Relaxed structures from a DFT study of these cases:
- the reaction O-H* + MoCl5 → O-MoCl4* + HCl at a full inhibitor layer of methanesulfonic acid (bound by MeSO3H + OH* → CH3SO3* + H2O; 3.4 per nm²), less one molecule per cell, on amorphous SiO2 with 4.1 OH per nm²
- MoCl5 adsorbed on a full inhibitor layer of methanesulfonic acid (bound by MeSO3H + OH* → CH3SO3* + H2O; 3.4 per nm²), less one molecule per cell, on amorphous SiO2 with 4.1 OH per nm²
- the reaction [CH3O3S]* + MoCl5 → Cl* + [CH3O3S]MoCl4 at a full inhibitor layer of methanesulfonic acid (bound by MeSO3H + OH* → CH3SO3* + H2O; 3.4 per nm²), less one molecule per cell, on amorphous SiO2 with 4.1 OH per nm²
- the reaction O-H* + MoCl5 → O-MoCl4* + HCl at a full inhibitor layer of methanesulfonic acid (bound by MeSO3H + OH* → CH3SO3* + H2O; 3.4 per nm²) on amorphous SiO2 with 4.1 OH per nm²
- the reaction [CH3O3S]* + MoCl5 → Cl* + [CH3O3S]MoCl4 at a full inhibitor layer of methanesulfonic acid (bound by MeSO3H + OH* → CH3SO3* + H2O; 3.4 per nm²) on amorphous SiO2 with 4.1 OH per nm²
- MoCl5 adsorbed on a full inhibitor layer of methanesulfonic acid (bound by MeSO3H + OH* → CH3SO3* + H2O; 3.4 per nm²) on amorphous SiO2 with 4.1 OH per nm²

They can include metastable forms and reference structures, such as a clean host or a free molecule. Learned potentials proposed many of the starting structures, and made any amorphous part.

A slab (C4H20O68S4Si29), relaxed in r2SCAN+rVV10 with the first 34 atoms held:
125
Lattice="12.0481 0 0 -0.1842 12.0409 0 0 0 27.5" pbc="T T F"
H 6.495 8.504 6
H 1.397 2.37 6.221
H 5.891 4.253 6.189
H 11.44 11.547 6.235
O 0.269 11.591 6.618
O 0.771 2.226 6.933
O 8.161 3.645 7.092
H 10.633 4.226 7.212
Si 6.606 3.958 7.436
Si 6.571 8.685 7.449
Si 0.771 0.764 7.654
O 7.192 10.182 7.743
H 2.94 4.14 7.884
Si 9.444 3.98 8.027
O 5.941 2.668 8.148
O 7.549 7.546 8.092
O 5.076 8.57 8.086
O 2.237 0.405 8.21
O 6.488 5.182 8.481
O 9.145 0.083 8.704
O 11.695 0.874 8.784
O 9.067 5.368 8.81
O 3.884 10.753 8.875
O 9.703 2.679 8.951
Si 7.654 6.183 8.968
Si 7.948 10.878 9
Si 3.326 0.06 9.347
Si 10.2 1.178 9.301
Si 4.285 9.267 9.312
O 8.806 9.659 9.647
O 2.968 8.441 9.835
O 6.863 11.426 10.101
O 5.329 9.28 10.562
O 2.308 11.819 10.685
Si 3.004 4.298 9.33
O 2.998 5.893 9.47
O 4.469 1.166 9.661
Si 5.353 2.52 9.656
O 4.376 3.751 9.987
O 1.8 3.583 10.149
O 7.325 6.447 10.524
Si 2.839 7.024 10.582
O 6.542 2.645 10.762
O 10.344 1.107 10.906
Si 9.199 9.485 11.217
O 1.404 6.78 11.302
O 10.688 10.008 11.483
O 11.743 3.286 11.574
O 4.13 7.032 11.584
Si 1.316 3.313 11.675
O 9.017 7.97 11.742
Si 7.098 11.492 11.714
O 9.047 3.182 11.771
Si 10.463 2.374 11.922
Si 4.975 8.398 11.913
Si 7.599 2.464 11.967
Si 7.681 7.081 11.959
Si 2.01 0.282 12.141
O 7.921 0.886 12.062
O 8.174 10.368 12.088
O 1.968 1.917 12.22
O 0.321 11.816 12.364
O 6.409 7.939 12.505
O 1.741 4.572 12.636
O 5.859 11.316 12.737
Si 1.207 6.11 12.779
Si 11.421 10.599 12.797
O 4.013 9.254 12.873
O 7.992 5.931 13.046
O 0.241 9.356 13.344
O 2.757 11.606 13.258
O 10.75 1.813 13.408
O 7.036 2.868 13.444
O 11.75 6.068 13.414
O 1.944 7.218 13.718
O 10.31 11.239 13.822
Si 3.383 10.28 13.964
H 5.083 6.25 14.17
Si 10.203 0.684 14.406
Si 1.155 8.502 14.374
Si 5.938 11.363 14.395
Si 8.61 5.651 14.501
O 9.288 4.194 14.562
Si 7.31 1.933 14.749
O 6.118 0.872 14.847
O 8.692 1.107 14.759
Si 11.308 6.518 14.925
O 9.713 6.771 14.92
O 2.33 9.467 14.884
O 4.569 10.724 14.947
O 7.242 10.637 14.98
H 7.176 9.682 15.149
C 4.907 6.324 15.242
O 0.091 7.824 15.408
O 6.888 8.021 15.429
H 9.573 3.923 15.457
H 4.162 7.09 15.457
O 7.387 5.657 15.628
H 4.58 5.373 15.656
O 11.004 0.826 15.84
O 1.961 5.117 15.771
O 11.578 5.306 16.013
S 6.394 6.814 16.036
O 0.296 10.959 15.965
O 7.215 2.866 16.112
H 0.567 2.744 16.155
H 9.63 10.333 16.321
S 0.917 4.975 16.751
S 11.457 11.741 16.774
C 0.649 3.28 17.097
O 9.353 3.392 17.167
C 10.051 10.782 17.22
S 8.097 2.726 17.421
O 6.239 6.751 17.452
H 1.51 2.93 17.661
H 11.787 3.173 17.681
H 9.33 11.434 17.709
O 8.125 1.36 17.837
O 0.101 0.392 17.913
H 10.413 10.009 17.897
O 0.977 5.733 17.957
H 7.05 4.701 18.151
C 7.143 3.686 18.533
H 6.173 3.209 18.647
H 7.686 3.677 19.477

A slab (C4H20O68S4Si29), relaxed in r2SCAN+rVV10 with the first 34 atoms held:
125
Lattice="12.0481 0 0 -0.1842 12.0409 0 0 0 27.5" pbc="T T F"
H 6.495 8.504 6
H 1.397 2.37 6.221
H 5.891 4.253 6.189
H 11.44 11.547 6.235
O 0.269 11.591 6.618
O 0.771 2.226 6.933
O 8.161 3.645 7.092
H 10.633 4.226 7.212
Si 6.606 3.958 7.436
Si 6.571 8.685 7.449
Si 0.771 0.764 7.654
O 7.192 10.182 7.743
H 2.94 4.14 7.884
Si 9.444 3.98 8.027
O 5.941 2.668 8.148
O 7.549 7.546 8.092
O 5.076 8.57 8.086
O 2.237 0.405 8.21
O 6.488 5.182 8.481
O 9.145 0.083 8.704
O 11.695 0.874 8.784
O 9.067 5.368 8.81
O 3.884 10.753 8.875
O 9.703 2.679 8.951
Si 7.654 6.183 8.968
Si 7.948 10.878 9
Si 3.326 0.06 9.347
Si 10.2 1.178 9.301
Si 4.285 9.267 9.312
O 8.806 9.659 9.647
O 2.968 8.441 9.835
O 6.863 11.426 10.101
O 5.329 9.28 10.562
O 2.308 11.819 10.685
Si 2.995 4.289 9.332
O 2.99 5.886 9.47
O 4.473 1.164 9.658
Si 5.353 2.52 9.657
O 4.371 3.748 9.988
O 1.791 3.575 10.151
O 7.326 6.443 10.526
Si 2.842 7.023 10.575
O 6.54 2.651 10.767
O 10.337 1.102 10.904
Si 9.2 9.486 11.218
O 1.401 6.795 11.293
O 10.687 10.006 11.498
O 11.744 3.272 11.595
O 4.132 7.029 11.579
Si 1.316 3.299 11.684
O 9.018 7.969 11.74
Si 7.092 11.485 11.716
O 9.047 3.172 11.782
Si 10.461 2.356 11.935
Si 4.971 8.4 11.915
Si 7.597 2.459 11.973
Si 7.679 7.087 11.955
Si 2.013 0.281 12.144
O 7.908 0.881 12.064
O 8.18 10.372 12.09
O 1.985 1.914 12.22
O 0.32 11.815 12.33
O 6.411 7.949 12.496
O 1.755 4.577 12.619
O 5.859 11.294 12.744
Si 1.211 6.104 12.756
Si 11.436 10.605 12.798
O 4.004 9.234 12.891
O 7.973 5.944 13.058
O 2.769 11.584 13.233
O 0.261 9.354 13.335
O 10.735 1.772 13.407
O 11.755 6.074 13.398
O 7.035 2.852 13.456
O 1.959 7.193 13.714
H 5.285 5.847 13.878
O 10.362 11.218 13.878
Si 3.375 10.276 13.971
Si 1.173 8.483 14.348
Si 10.212 0.668 14.439
Si 5.934 11.331 14.404
O 9.291 4.216 14.55
Si 8.606 5.669 14.507
O 8.692 1.076 14.765
Si 7.317 1.906 14.753
O 6.132 0.84 14.861
C 4.935 5.881 14.908
Si 11.301 6.529 14.9
O 9.711 6.801 14.907
O 2.317 9.46 14.9
H 4.036 6.493 14.988
O 7.217 10.562 14.983
O 4.553 10.723 14.959
H 7.108 9.615 15.159
O 0.497 3.204 15.297
H 4.735 4.884 15.294
H 9.602 3.932 15.43
O 0.095 7.83 15.391
O 6.478 7.935 15.399
O 0.84 11.872 15.381
O 7.417 5.696 15.661
O 10.905 0.814 15.933
O 1.943 5.124 15.865
S 6.166 6.63 15.911
O 11.551 5.325 16.004
O 7.227 2.857 16.106
S 0.762 4.345 16.113
H 10.884 10.104 16.305
S 0.159 0.115 16.488
C 11.351 10.654 17.12
O 9.336 3.441 17.19
O 5.83 6.481 17.29
S 8.099 2.732 17.424
H 0.132 10.085 17.537
O 0.631 0.905 17.579
O 8.161 1.37 17.842
C 0.641 3.941 17.814
H 10.623 10.906 17.889
H 1.43 3.221 18.015
H 11.719 3.48 17.983
H 6.961 4.669 18.128
H 0.77 4.855 18.388
C 7.099 3.664 18.523
H 6.148 3.149 18.633
H 7.635 3.685 19.47

A slab (C4Cl5H20MoO68S4Si29, net moment 1 μB), relaxed in r2SCAN+rVV10 with the first 34 atoms held:
131
Lattice="12.0481 0 0 -0.1842 12.0409 0 0 0 27.5" pbc="T T F"
H 6.495 8.504 6
H 1.397 2.37 6.221
H 5.891 4.253 6.189
H 11.44 11.547 6.235
O 0.269 11.591 6.618
O 0.771 2.226 6.933
O 8.161 3.645 7.092
H 10.633 4.226 7.212
Si 6.606 3.958 7.436
Si 6.571 8.685 7.449
Si 0.771 0.764 7.654
O 7.192 10.182 7.743
H 2.94 4.14 7.884
Si 9.444 3.98 8.027
O 5.941 2.668 8.148
O 7.549 7.546 8.092
O 5.076 8.57 8.086
O 2.237 0.405 8.21
O 6.488 5.182 8.481
O 9.145 0.083 8.704
O 11.695 0.874 8.784
O 9.067 5.368 8.81
O 3.884 10.753 8.875
O 9.703 2.679 8.951
Si 7.654 6.183 8.968
Si 7.948 10.878 9
Si 3.326 0.06 9.347
Si 10.2 1.178 9.301
Si 4.285 9.267 9.312
O 8.806 9.659 9.647
O 2.968 8.441 9.835
O 6.863 11.426 10.101
O 5.329 9.28 10.562
O 2.308 11.819 10.685
Si 2.998 4.311 9.332
O 3.026 5.903 9.488
O 4.478 1.161 9.661
Si 5.354 2.521 9.663
O 4.36 3.741 9.99
O 1.774 3.641 10.158
O 7.289 6.485 10.497
Si 2.858 7.035 10.597
O 6.51 2.676 10.81
O 10.314 1.07 10.901
Si 9.238 9.478 11.199
O 1.416 6.809 11.309
O 10.731 9.99 11.425
O 11.726 3.243 11.569
O 4.137 7.057 11.612
O 9.048 3.146 11.735
Si 1.291 3.325 11.676
O 9.041 7.963 11.723
Si 7.11 11.445 11.744
Si 10.452 2.326 11.925
Si 7.689 7.097 11.922
Si 4.988 8.425 11.945
Si 7.602 2.453 11.985
Si 1.995 0.324 12.113
O 7.853 0.871 12.068
O 8.265 10.392 12.089
O 2.006 1.958 12.198
O 0.281 11.906 12.224
O 6.443 7.968 12.494
O 1.656 4.589 12.664
Si 11.513 10.614 12.691
Si 1.122 6.129 12.755
O 7.985 5.857 12.911
O 4.024 9.251 12.936
O 6.002 11.142 12.898
O 0.473 9.418 13.091
H 5.431 5.291 13.186
O 2.741 11.584 13.16
O 11.628 6.167 13.289
O 10.729 1.742 13.397
O 7.183 2.852 13.517
O 1.866 7.145 13.797
O 10.494 11.151 13.863
Si 3.323 10.311 13.958
C 4.957 5.066 14.138
H 3.959 5.503 14.182
H 4.92 3.996 14.327
Si 8.61 5.515 14.346
Si 1.131 8.534 14.281
Si 10.302 0.588 14.428
O 9.486 4.166 14.363
Si 5.885 11.345 14.547
O 6.164 0.9 14.804
O 8.749 0.879 14.755
Si 7.451 1.844 14.785
O 9.57 6.73 14.843
Si 11.183 6.656 14.794
O 2.256 9.502 14.892
O 1.236 0.388 15.026
O 4.405 10.894 14.968
O 5.898 7.256 15.195
O 11.878 8.082 15.153
H 9.807 3.963 15.266
O 7.313 5.31 15.37
S 5.832 5.826 15.452
O 6.865 10.518 15.526
O 11.051 0.833 15.882
O 11.779 5.566 15.882
O 7.473 2.73 16.173
H 6.968 7.703 16.222
S 0.525 0.593 16.256
H 11.859 10.355 16.563
O 5.31 5.375 16.696
O 9.448 3.92 16.997
O 1.636 6.643 17.023
O 0.914 1.653 17.126
Cl 7.889 7.936 17.195
C 0.292 11.128 17.16
S 0.357 6.06 17.299
S 8.449 2.957 17.406
Cl 9.064 10.817 17.398
H 1.331 10.865 17.359
H 1.276 3.917 17.499
Cl 4.943 9.089 17.495
Mo 6.847 10.319 17.503
Cl 6.029 0.277 17.825
O 8.906 1.71 17.916
O 11.399 6.828 17.965
H 11.646 4.005 18.113
C 0.563 4.504 18.07
H 6.93 4.616 18.084
H 11.796 11.296 18.086
C 7.348 3.719 18.533
H 6.57 3 18.78
H 0.945 4.717 19.067
H 7.946 3.956 19.411
Cl 7.065 10.054 19.792

A slab (C4Cl4H19MoO68S4Si29, net moment 1 μB), relaxed in r2SCAN+rVV10 with the first 34 atoms held:
129
Lattice="12.0481 0 0 -0.1842 12.0409 0 0 0 27.5" pbc="T T F"
H 6.495 8.504 6
H 1.397 2.37 6.221
H 5.891 4.253 6.189
H 11.44 11.547 6.235
O 0.269 11.591 6.618
O 0.771 2.226 6.933
O 8.161 3.645 7.092
H 10.633 4.226 7.212
Si 6.606 3.958 7.436
Si 6.571 8.685 7.449
Si 0.771 0.764 7.654
O 7.192 10.182 7.743
H 2.94 4.14 7.884
Si 9.444 3.98 8.027
O 5.941 2.668 8.148
O 7.549 7.546 8.092
O 5.076 8.57 8.086
O 2.237 0.405 8.21
O 6.488 5.182 8.481
O 9.145 0.083 8.704
O 11.695 0.874 8.784
O 9.067 5.368 8.81
O 3.884 10.753 8.875
O 9.703 2.679 8.951
Si 7.654 6.183 8.968
Si 7.948 10.878 9
Si 3.326 0.06 9.347
Si 10.2 1.178 9.301
Si 4.285 9.267 9.312
O 8.806 9.659 9.647
O 2.968 8.441 9.835
O 6.863 11.426 10.101
O 5.329 9.28 10.562
O 2.308 11.819 10.685
Si 3.003 4.307 9.329
O 3.035 5.9 9.47
O 4.477 1.16 9.664
Si 5.35 2.522 9.654
O 4.363 3.74 9.991
O 1.785 3.618 10.15
O 7.301 6.473 10.504
Si 2.858 7.027 10.585
O 6.537 2.678 10.759
O 10.325 1.09 10.907
Si 9.237 9.478 11.202
O 1.41 6.774 11.277
O 10.725 10.001 11.45
O 11.744 3.255 11.576
O 4.136 7.048 11.603
Si 1.313 3.315 11.674
O 9.035 7.966 11.724
Si 7.13 11.471 11.729
O 9.056 3.175 11.75
Si 10.459 2.353 11.925
Si 7.68 7.099 11.931
Si 4.983 8.415 11.935
Si 7.601 2.483 11.954
Si 2.004 0.302 12.13
O 7.869 0.898 12.052
O 8.257 10.398 12.085
O 1.999 1.936 12.207
O 0.296 11.874 12.294
O 6.442 7.99 12.484
O 1.71 4.573 12.65
Si 1.169 6.111 12.745
Si 11.458 10.623 12.751
O 4.011 9.279 12.883
O 6.012 11.186 12.883
O 7.956 5.895 12.963
O 0.333 9.4 13.25
O 2.747 11.598 13.219
O 11.696 6.107 13.334
O 10.719 1.797 13.417
O 7.084 2.897 13.443
H 5.244 5.281 13.553
O 1.922 7.181 13.712
O 10.365 11.214 13.833
Si 3.338 10.285 13.963
Si 1.153 8.494 14.314
Si 10.21 0.653 14.42
Si 8.528 5.662 14.446
O 9.28 4.234 14.538
Si 5.869 11.414 14.502
C 4.889 5.14 14.572
O 8.663 1.006 14.729
Si 7.347 1.948 14.741
H 3.846 5.442 14.671
O 6.085 0.953 14.79
Si 11.224 6.573 14.834
O 9.631 6.803 14.811
H 5.013 4.111 14.903
O 2.298 9.456 14.892
O 4.475 10.799 14.968
O 5.674 7.545 15.182
O -0.01 7.906 15.288
O 0.839 11.884 15.281
H 9.593 4.053 15.446
O 7.282 5.707 15.511
O 6.98 10.693 15.501
S 5.776 6.199 15.66
O 10.918 0.796 15.904
O 11.567 5.404 15.943
O 7.282 2.876 16.095
O 1.96 5.453 16.184
H 10.916 10.058 16.241
S 0.191 0.071 16.429
H 0.649 3.1 16.916
S 0.762 5.433 16.974
O 5.424 5.887 17.008
Cl 8.33 8.461 16.997
C 11.423 10.592 17.041
O 9.209 3.895 17.209
Mo 6.86 10.213 17.289
S 8.184 2.899 17.41
H 0.227 10.015 17.399
O 0.684 0.853 17.513
O 8.598 1.571 17.719
C 0.532 3.853 17.687
Cl 5.469 12.028 17.761
O 0.533 6.461 17.937
H 10.737 10.813 17.857
H 11.588 3.81 18.128
Cl 5.299 8.868 18.115
H 6.614 4.441 18.204
H 1.307 3.734 18.442
C 7.009 3.491 18.562
H 6.231 2.735 18.655
Cl 8.197 10.902 18.963
H 7.546 3.61 19.502

A slab (C4H20O68S4Si29), relaxed in r2SCAN+rVV10 with the first 34 atoms held:
125
Lattice="12.0481 0 0 -0.1842 12.0409 0 0 0 27.5" pbc="T T F"
H 6.495 8.504 6
H 1.397 2.37 6.221
H 5.891 4.253 6.189
H 11.44 11.547 6.235
O 0.269 11.591 6.618
O 0.771 2.226 6.933
O 8.161 3.645 7.092
H 10.633 4.226 7.212
Si 6.606 3.958 7.436
Si 6.571 8.685 7.449
Si 0.771 0.764 7.654
O 7.192 10.182 7.743
H 2.94 4.14 7.884
Si 9.444 3.98 8.027
O 5.941 2.668 8.148
O 7.549 7.546 8.092
O 5.076 8.57 8.086
O 2.237 0.405 8.21
O 6.488 5.182 8.481
O 9.145 0.083 8.704
O 11.695 0.874 8.784
O 9.067 5.368 8.81
O 3.884 10.753 8.875
O 9.703 2.679 8.951
Si 7.654 6.183 8.968
Si 7.948 10.878 9
Si 3.326 0.06 9.347
Si 10.2 1.178 9.301
Si 4.285 9.267 9.312
O 8.806 9.659 9.647
O 2.968 8.441 9.835
O 6.863 11.426 10.101
O 5.329 9.28 10.562
O 2.308 11.819 10.685
Si 3.007 4.303 9.334
O 2.985 5.897 9.488
O 4.466 1.17 9.662
Si 5.36 2.52 9.662
O 4.378 3.753 9.985
O 1.8 3.606 10.166
O 7.331 6.449 10.527
Si 2.843 7.032 10.598
O 6.538 2.641 10.779
O 10.355 1.099 10.903
Si 9.202 9.476 11.21
O 1.415 6.803 11.347
O 10.701 10.001 11.426
O 11.746 3.283 11.593
O 4.13 7.04 11.599
Si 1.314 3.324 11.687
O 9.024 7.965 11.745
Si 7.105 11.483 11.715
O 9.058 3.172 11.751
Si 10.465 2.36 11.927
Si 4.979 8.409 11.921
Si 7.613 2.455 11.977
Si 7.683 7.078 11.969
Si 2.017 0.305 12.132
O 7.932 0.875 12.056
O 8.195 10.369 12.085
O 1.988 1.939 12.228
O 0.319 11.857 12.324
O 6.413 7.953 12.5
O 1.726 4.576 12.675
Si 11.447 10.606 12.718
O 5.869 11.284 12.737
Si 1.202 6.117 12.809
O 3.987 9.256 12.875
O 7.979 5.935 13.064
O 0.35 9.383 13.192
O 2.755 11.636 13.259
O 10.751 1.781 13.403
O 7.111 2.85 13.469
O 11.751 6.083 13.461
O 1.946 7.19 13.798
O 10.364 11.188 13.793
Si 3.391 10.311 13.956
H 5.05 6.069 14.243
Si 1.165 8.547 14.309
Si 10.24 0.624 14.403
Si 5.964 11.343 14.402
O 9.352 4.25 14.537
Si 8.606 5.666 14.526
O 6.164 0.855 14.821
O 8.742 1.042 14.788
Si 7.37 1.907 14.782
Si 11.262 6.638 14.919
O 9.671 6.852 14.892
O 2.289 9.541 14.882
O 4.571 10.736 14.945
O 7.25 10.589 14.973
H 0.885 2.713 15.219
H 7.179 9.64 15.171
C 4.891 6.174 15.316
O 0.009 8.004 15.314
H 9.721 3.854 15.351
O 6.778 7.976 15.369
H 4.118 6.916 15.514
O 7.394 5.645 15.649
O 11.199 0.607 15.751
H 4.655 5.219 15.784
O 7.323 2.85 16.113
O 11.711 5.571 16.103
S 6.369 6.776 16.051
C 0.979 2.357 16.245
H 1.683 1.53 16.318
O 10.449 2.794 16.53
S 11.451 1.789 16.784
H 1.262 3.166 16.914
O 5.163 3.432 17.1
S 6.376 2.73 17.405
O 6.254 6.774 17.469
O 9.804 5.474 17.641
S 11.231 5.57 17.64
H 11.099 7.931 17.734
O 6.318 1.362 17.807
O 11.542 1.212 18.078
H 0.707 7.319 18.069
H 7.429 4.679 18.182
C 11.691 7.167 18.231
O -0.008 4.594 18.291
C 7.347 3.654 18.535
H 8.325 3.184 18.61
H 11.466 7.148 19.297
H 6.817 3.612 19.485

A slab (C4Cl5H20MoO68S4Si29, net moment 1 μB), relaxed in r2SCAN+rVV10 with the first 34 atoms held:
131
Lattice="12.0481 0 0 -0.1842 12.0409 0 0 0 27.5" pbc="T T F"
H 6.495 8.504 6
H 1.397 2.37 6.221
H 5.891 4.253 6.189
H 11.44 11.547 6.235
O 0.269 11.591 6.618
O 0.771 2.226 6.933
O 8.161 3.645 7.092
H 10.633 4.226 7.212
Si 6.606 3.958 7.436
Si 6.571 8.685 7.449
Si 0.771 0.764 7.654
O 7.192 10.182 7.743
H 2.94 4.14 7.884
Si 9.444 3.98 8.027
O 5.941 2.668 8.148
O 7.549 7.546 8.092
O 5.076 8.57 8.086
O 2.237 0.405 8.21
O 6.488 5.182 8.481
O 9.145 0.083 8.704
O 11.695 0.874 8.784
O 9.067 5.368 8.81
O 3.884 10.753 8.875
O 9.703 2.679 8.951
Si 7.654 6.183 8.968
Si 7.948 10.878 9
Si 3.326 0.06 9.347
Si 10.2 1.178 9.301
Si 4.285 9.267 9.312
O 8.806 9.659 9.647
O 2.968 8.441 9.835
O 6.863 11.426 10.101
O 5.329 9.28 10.562
O 2.308 11.819 10.685
Si 3.003 4.302 9.334
O 2.97 5.895 9.496
O 4.466 1.172 9.664
Si 5.359 2.524 9.662
O 4.378 3.758 9.982
O 1.803 3.589 10.163
O 7.315 6.459 10.519
Si 2.836 7.034 10.603
O 6.541 2.663 10.775
O 10.35 1.097 10.901
Si 9.197 9.481 11.214
O 1.413 6.807 11.362
O 10.7 9.984 11.443
O 11.747 3.284 11.579
O 4.126 7.045 11.601
Si 1.314 3.317 11.684
O 9.011 7.969 11.745
Si 7.101 11.493 11.715
O 9.067 3.176 11.764
Si 10.473 2.355 11.927
Si 4.977 8.409 11.924
O 7.917 0.89 12.043
Si 7.613 2.471 11.974
Si 7.675 7.079 11.959
Si 2.011 0.296 12.132
O 8.189 10.378 12.086
O 1.98 1.929 12.232
O 0.321 11.831 12.317
O 6.407 7.942 12.514
O 1.736 4.57 12.667
Si 11.446 10.591 12.737
O 5.862 11.304 12.737
Si 1.209 6.108 12.821
O 3.998 9.257 12.891
O 7.999 5.907 13.017
O 0.331 9.367 13.241
O 2.748 11.63 13.264
O 10.782 1.772 13.392
O 7.107 2.874 13.466
O 11.758 6.052 13.477
O 1.946 7.181 13.812
O 10.368 11.191 13.803
Si 3.383 10.307 13.968
Si 1.159 8.527 14.347
Si 10.267 0.635 14.417
Si 5.948 11.382 14.4
Si 8.575 5.64 14.491
O 9.291 4.2 14.595
H 4.835 6.455 14.605
O 8.741 1.036 14.715
O 6.151 0.901 14.809
Si 7.395 1.917 14.762
Si 11.264 6.593 14.936
O 9.664 6.791 14.901
O 2.29 9.53 14.897
O 4.56 10.766 14.949
O 7.238 10.652 14.987
H 1.958 2.243 15.14
H 7.203 9.699 15.176
O 0.009 7.952 15.347
O 7.005 8.042 15.411
H 3.722 2.287 15.479
H 9.54 3.997 15.518
O 7.319 5.652 15.577
C 4.88 6.547 15.69
C 2.748 1.964 15.838
H 4.288 7.399 16.028
Cl 11.319 0.749 16.132
H 2.732 0.897 16.053
O 11.659 5.516 16.127
O 7.46 2.771 16.165
H 4.565 5.63 16.185
S 6.536 6.898 16.151
O 5.249 3.567 16.746
O 2.428 4.237 17.066
S 2.426 2.84 17.325
S 6.323 2.783 17.291
O 9.78 4.51 17.28
H 9.719 7.315 17.389
S 10.962 5.294 17.547
O 6.677 6.884 17.57
O 6.084 1.444 17.72
O 1.111 2.279 17.86
C 10.478 6.913 18.058
H 11.364 7.543 18.093
Cl 1.99 11.445 18.108
H 7.353 4.682 18.205
O 3.342 2.339 18.41
O 11.943 4.804 18.444
C 7.127 3.681 18.559
H 8.027 3.143 18.849
H 10.066 6.784 19.058
H 6.407 3.711 19.376
Mo 1.852 1.259 19.51
Cl 11.849 0.479 20.01
Cl 3.502 0.55 20.836
Cl 1.495 3.125 20.802

A slab (C3ClH17O65S3Si29), relaxed in r2SCAN+rVV10 with the first 34 atoms held:
118
Lattice="12.0481 0 0 -0.1842 12.0409 0 0 0 27.5" pbc="T T F"
H 6.495 8.504 6
H 1.397 2.37 6.221
H 5.891 4.253 6.189
H 11.44 11.547 6.235
O 0.269 11.591 6.618
O 0.771 2.226 6.933
O 8.161 3.645 7.092
H 10.633 4.226 7.212
Si 6.606 3.958 7.436
Si 6.571 8.685 7.449
Si 0.771 0.764 7.654
O 7.192 10.182 7.743
H 2.94 4.14 7.884
Si 9.444 3.98 8.027
O 5.941 2.668 8.148
O 7.549 7.546 8.092
O 5.076 8.57 8.086
O 2.237 0.405 8.21
O 6.488 5.182 8.481
O 9.145 0.083 8.704
O 11.695 0.874 8.784
O 9.067 5.368 8.81
O 3.884 10.753 8.875
O 9.703 2.679 8.951
Si 7.654 6.183 8.968
Si 7.948 10.878 9
Si 3.326 0.06 9.347
Si 10.2 1.178 9.301
Si 4.285 9.267 9.312
O 8.806 9.659 9.647
O 2.968 8.441 9.835
O 6.863 11.426 10.101
O 5.329 9.28 10.562
O 2.308 11.819 10.685
Si 3.005 4.295 9.33
O 2.993 5.891 9.471
O 4.467 1.167 9.659
Si 5.357 2.518 9.659
O 4.376 3.75 9.986
O 1.797 3.592 10.151
O 7.328 6.446 10.527
Si 2.848 7.025 10.577
O 6.538 2.639 10.769
O 10.34 1.096 10.902
Si 9.187 9.485 11.22
O 1.407 6.809 11.3
O 10.672 10.021 11.49
O 11.733 3.28 11.56
O 4.13 7.03 11.585
Si 1.301 3.31 11.671
O 9.016 7.969 11.747
Si 7.087 11.488 11.717
O 9.043 3.176 11.754
Si 10.453 2.364 11.917
Si 4.974 8.399 11.915
Si 7.599 2.457 11.977
Si 7.682 7.076 11.966
Si 2.007 0.29 12.136
O 7.915 0.877 12.07
O 8.16 10.36 12.092
O 1.969 1.924 12.215
O 0.317 11.826 12.347
O 6.404 7.932 12.509
O 1.709 4.579 12.638
O 5.839 11.297 12.727
Si 1.183 6.116 12.751
Si 11.407 10.624 12.793
O 3.986 9.234 12.881
O 8.008 5.93 13.056
O 0.246 9.372 13.323
O 2.745 11.606 13.256
O 10.742 1.808 13.393
O 11.71 6.109 13.354
O 7.067 2.869 13.454
O 1.919 7.177 13.756
O 10.349 11.255 13.865
Si 3.377 10.286 13.96
Si 1.139 8.502 14.348
H 4.982 6.399 14.352
Si 5.937 11.367 14.39
Si 10.243 0.71 14.462
Si 8.576 5.617 14.523
O 9.24 4.153 14.59
O 6.129 0.879 14.808
O 8.723 1.118 14.803
Si 7.331 1.94 14.776
Si 11.299 6.522 14.875
O 2.285 9.495 14.886
O 4.564 10.72 14.942
O 9.706 6.709 14.981
O 7.246 10.658 14.965
H 7.23 9.703 15.138
C 4.9 6.508 15.433
O 0.048 7.851 15.378
O 7.023 8.038 15.376
H 9.562 3.936 15.487
O 7.34 5.657 15.629
H 4.247 7.344 15.685
O 11.826 5.299 15.863
H 4.569 5.584 15.905
Cl 11.348 0.908 16.147
O 7.264 2.855 16.134
S 6.482 6.904 16.08
O 5.087 3.645 16.921
O 10.06 4.27 17.187
S 6.203 2.848 17.334
S 11.381 4.837 17.312
O 6.45 6.914 17.505
H 10.465 6.969 17.746
O 5.997 1.505 17.768
O 0.388 4.05 17.844
H 7.345 4.725 18.164
C 11.246 6.358 18.197
H 0.161 6.863 18.174
C 7.15 3.72 18.53
H 8.071 3.17 18.704
H 10.974 6.094 19.218
H 6.535 3.752 19.428
